Relaxed point defects in VLiBeO4 (I-4)

Each is one defect in a periodic cell, named by the atoms that it adds and removes. Nearby atoms may have rearranged, and its site needn't be the most stable one. Unless it was free, the lattice is the bulk crystal's, which may come from another functional.

One O vacancy (Be15Li15O59V15), relaxed in r2SCANh:
104
Lattice="8.9636 4.4818 0 13.4454 -4.4818 0 -6.7227 2.2409 -11.4093" pbc="T T T"
Li 0.042 -0.007 -11.368
V -2.168 2.229 -11.385
V 2.265 2.238 -11.37
V 6.758 2.226 -11.398
V 11.238 2.252 -11.382
Li 0.035 4.491 -11.381
Li 4.49 4.526 -11.334
O 5.99 0.974 -10.495
O 10.47 1.031 -10.463
O -2.959 1.048 -10.446
O 1.485 1.044 -10.431
O -1.406 3.418 -10.437
O 3.024 3.426 -10.422
O 7.525 3.399 -10.438
O 12.009 3.431 -10.429
O 1.369 5.489 -10.346
Be 2.258 -0.005 -9.476
Be 11.243 -0.016 -9.492
Be 2.208 4.474 -9.469
Be 6.749 4.467 -9.481
Be 6.583 0.124 -9.36
O 7.79 0.722 -8.591
O 5.666 -0.792 -8.505
O 10.175 -0.807 -8.539
O 12.26 0.75 -8.497
O -1.165 0.757 -8.513
O 3.3 0.771 -8.491
O 1.21 3.664 -8.458
O 5.693 3.687 -8.526
O 10.175 3.692 -8.513
O 3.304 5.241 -8.513
V 8.984 -0.031 -7.61
V 13.457 -0.019 -7.557
Li -2.211 2.219 -7.572
Li 11.215 2.214 -7.589
Li 15.678 2.2 -7.601
V 4.498 4.467 -7.585
V 8.988 4.469 -7.571
V 4.468 -0.016 -7.545
Li 2.253 2.238 -7.548
Li 6.739 2.27 -7.525
O 8.204 -1.206 -6.67
O 9.734 1.172 -6.671
O 5.279 5.659 -6.651
O 3.695 -1.21 -6.621
O 12.677 -1.203 -6.613
O 0.793 1.176 -6.627
O 5.27 1.172 -6.628
O 14.231 1.184 -6.626
O 3.729 3.279 -6.636
O 8.206 3.275 -6.639
Be 8.987 -2.251 -5.693
Be 0.016 2.226 -5.661
Be 4.499 2.234 -5.665
Be 8.983 2.227 -5.675
Be 13.458 2.225 -5.659
O 5.547 -1.455 -4.72
O 10.035 -1.459 -4.748
O 14.517 -1.48 -4.701
O 12.417 1.449 -4.696
O -1.031 1.45 -4.705
O 3.453 1.455 -4.705
O 7.936 1.457 -4.713
O 16.891 1.465 -4.74
O 5.553 3.007 -4.719
O 10.038 3.002 -4.721
V 6.748 -2.232 -3.794
V 11.211 -2.242 -3.791
Li 8.994 0 -3.782
Li 13.461 -0.012 -3.767
Li 17.947 -0.007 -3.799
V 2.267 2.234 -3.761
V 6.747 2.241 -3.772
V 11.225 2.236 -3.766
Li 0.023 0.003 -3.749
Li 4.503 0.002 -3.745
O 10.406 -3.429 -2.882
O 7.535 -1.048 -2.859
O 14.938 1.061 -2.852
O 16.494 -1.051 -2.825
O 11.98 -1.049 -2.846
O 5.98 1.049 -2.826
O 1.509 1.05 -2.809
O 10.444 1.055 -2.821
O 7.51 3.445 -2.848
O 12 3.426 -2.832
Be 6.769 -0.004 -1.878
Be 11.218 -0.006 -1.869
Be 15.721 0.03 -1.895
Be 20.184 0.047 -1.882
Be 2.287 -0.008 -1.828
O 12.21 -3.627 -0.951
O 3.414 0.792 -0.952
O 5.741 -0.801 -0.907
O 10.181 -0.777 -0.898
O 14.668 -0.771 -0.947
O 19.116 -0.762 -0.938
O 7.812 0.772 -0.916
O 12.286 0.764 -0.903
O 16.756 0.784 -0.903
O 10.297 3.78 -0.781
Li 15.924 -2.134 -0.264
Li 11.233 -2.269 -0.016
V 8.842 4.352 -0.045
